Relaxed point defects in KAgF4 (I4/mcm)

Each is one defect in a periodic cell, named by the atoms that it adds and removes. Nearby atoms may have rearranged, and its site needn't be the most stable one. Unless it was free, the lattice is the bulk crystal's, which may come from another functional.

One interstitial F atom (Ag10F41K10, charge +1), loosely relaxed in r2SCAN:
61
Lattice="8.7311 2.9104 -5.8202 -2.9104 8.7311 -5.8202 8.7311 2.9104 5.8202" pbc="T T T"
F 7.915 10.848 -7.421
F 4.971 9.598 -7.291
F 6.914 7.63 -6.997
F 9.961 12.637 -6.912
Ag 8.706 11.629 -5.862
Ag 8.665 5.851 -5.783
Ag -0.017 8.735 -5.838
Ag 5.835 8.718 -5.82
Ag 11.652 8.716 -5.766
F 10.441 4.116 -4.885
F 3.973 6.891 -4.815
F 9.726 7.155 -4.756
F 7.456 10.613 -4.812
F 12.706 13.491 -4.797
F 4.754 9.769 -4.628
F 2.061 4.977 -4.48
F 10.615 9.747 -4.509
F 13.54 10.497 -4.541
F 4.954 3.782 -4.399
F -2.013 6.681 -4.357
F 12.582 7.723 -4.403
F 6.706 7.832 -4.352
F 7.786 5.071 -4.289
F 9.495 12.407 -4.299
F 0.663 8.051 -4.184
K 2.91 2.911 -2.953
K 8.701 2.92 -3.005
K 11.902 5.431 -2.969
F 10.143 7.282 -2.955
K 2.93 8.672 -2.983
K 11.674 11.663 -3.004
K 0.001 5.785 -2.905
K 5.721 5.85 -2.864
K 14.63 8.684 -2.935
K 8.467 9.178 -2.885
F 3.649 10.873 -1.653
F 8.03 12.317 -1.676
F 4.996 2.014 -1.563
F 12.498 9.549 -1.64
F 0.846 3.671 -1.477
F 9.711 4.83 -1.424
F 7.726 6.851 -1.397
F 4.816 7.834 -1.366
F 6.906 4.003 -1.322
F 1.978 6.728 -1.346
F 3.903 4.771 -1.236
F 13.347 6.944 -1.211
F 10.489 7.469 -1.203
F 6.671 9.894 -1.166
F 16.402 7.571 -1.093
F 9.906 10.454 -0.972
Ag 11.658 8.695 -0.163
Ag 5.88 2.91 -0.12
Ag 8.706 5.813 -0.104
Ag 14.493 5.848 -0.1
Ag 5.76 8.718 0.052
F 4.865 1.783 1.063
F 9.709 4.858 1.229
F 6.746 3.845 1.317
F 7.767 6.797 1.255
K 8.697 2.96 2.842

One interstitial F atom (Ag10F41K10, charge -1), relaxed in r2SCAN:
61
Lattice="8.7311 2.9104 -5.8202 -2.9104 8.7311 -5.8202 8.7311 2.9104 5.8202" pbc="T T T"
F 6.613 7.645 -7.216
F 7.631 10.844 -7.209
F 9.769 12.542 -7.152
F 4.91 9.774 -7.144
Ag 8.731 5.849 -5.823
Ag 0.025 8.658 -5.822
Ag 5.854 8.726 -5.825
F 8.754 8.735 -5.826
Ag 11.596 8.734 -5.823
Ag 8.726 11.597 -5.826
F 10.697 3.824 -4.486
F 4.819 3.868 -4.487
F 1.875 4.81 -4.482
F 7.697 4.917 -4.482
F 9.836 6.609 -4.451
F -1.866 6.833 -4.486
F 3.836 6.764 -4.496
F 6.63 7.621 -4.46
F 1.014 7.691 -4.485
F 12.545 7.677 -4.51
F 4.921 9.755 -4.481
F 13.633 10.704 -4.486
F 7.622 10.837 -4.452
F 9.764 12.527 -4.487
F 12.64 13.584 -4.494
F 10.856 9.818 -4.424
K 8.731 8.727 -3.215
K 2.928 2.83 -2.964
K 8.704 2.982 -2.959
K 14.473 8.704 -2.965
K 2.984 8.753 -2.958
K 11.665 5.743 -2.866
K 5.744 5.801 -2.866
K 11.717 11.667 -2.863
K 0.009 5.82 -2.617
F 1.087 3.693 -1.392
F 3.785 4.799 -1.358
F 2.106 6.947 -1.362
F 1.961 0.924 -1.328
F 4.85 1.917 -1.333
F 6.777 3.907 -1.338
F 9.674 4.897 -1.336
F 13.548 6.787 -1.333
F 7.722 6.857 -1.345
F 10.601 7.72 -1.343
F 4.897 7.787 -1.33
F 16.41 7.823 -1.325
F 6.86 9.737 -1.346
F 12.563 9.672 -1.337
F 9.739 10.608 -1.348
F 3.909 10.682 -1.338
Ag 5.82 2.908 -0.002
Ag 14.55 5.821 -0.004
Ag 8.705 5.889 -0.004
Ag 11.57 8.704 -0.004
Ag 5.895 8.757 -0.002
F 4.86 1.912 1.333
F 6.79 3.902 1.327
F 9.671 4.891 1.326
F 7.721 6.853 1.338
K 8.71 2.983 2.957

K in place of one Ag atom (Ag9F40K11, charge -2), loosely relaxed in r2SCAN:
60
Lattice="8.7311 2.9104 -5.8202 -2.9104 8.7311 -5.8202 8.7311 2.9104 5.8202" pbc="T T T"
K 5.792 11.624 -8.753
F 6.79 7.779 -7.16
F 4.807 9.714 -7.151
F 7.711 10.659 -7.15
F 9.677 12.601 -7.17
Ag 2.927 5.827 -5.821
K 8.768 5.781 -5.827
Ag 0.022 8.732 -5.825
Ag 5.798 8.731 -5.82
Ag 11.597 8.692 -5.815
Ag 8.717 11.624 -5.823
F 4.748 3.865 -4.528
F 10.68 3.865 -4.478
F 1.935 4.855 -4.496
F -1.896 6.815 -4.501
F 3.899 6.837 -4.492
F 1.025 7.749 -4.503
F 6.781 7.768 -4.48
F 12.727 7.785 -4.525
F 4.797 9.704 -4.488
F 10.691 9.825 -4.521
F 7.72 10.656 -4.491
F 13.605 10.688 -4.473
F 9.685 12.599 -4.482
F 12.6 13.471 -4.527
F 7.384 4.48 -4.254
F 10.099 7.187 -4.292
K 2.929 2.926 -2.906
K 0.019 5.849 -2.895
K 5.799 5.8 -2.922
K 11.657 5.853 -2.929
K 2.907 8.726 -2.889
K 8.76 8.741 -2.945
K 14.544 8.715 -2.891
K 5.796 11.616 -2.891
K 11.646 11.647 -2.928
F 1.328 4.244 -1.599
F 16.112 7.371 -1.561
F 1.937 0.966 -1.334
F 4.83 1.896 -1.326
F 6.797 3.878 -1.322
F 9.72 4.83 -1.325
F 3.974 4.86 -1.29
F 7.749 6.814 -1.323
F 13.476 6.781 -1.293
F 1.945 6.898 -1.294
F 4.865 7.765 -1.338
F 10.658 7.765 -1.32
F 6.833 9.71 -1.338
F 12.626 9.75 -1.332
F 3.865 10.556 -1.3
F 9.741 10.672 -1.347
Ag 5.804 2.907 0.003
Ag 8.733 5.819 -0.005
Ag 14.598 5.864 -0.003
Ag 5.833 8.749 -0.003
F 4.834 1.896 1.335
F 6.803 3.877 1.324
F 9.717 4.819 1.31
F 7.746 6.811 1.313
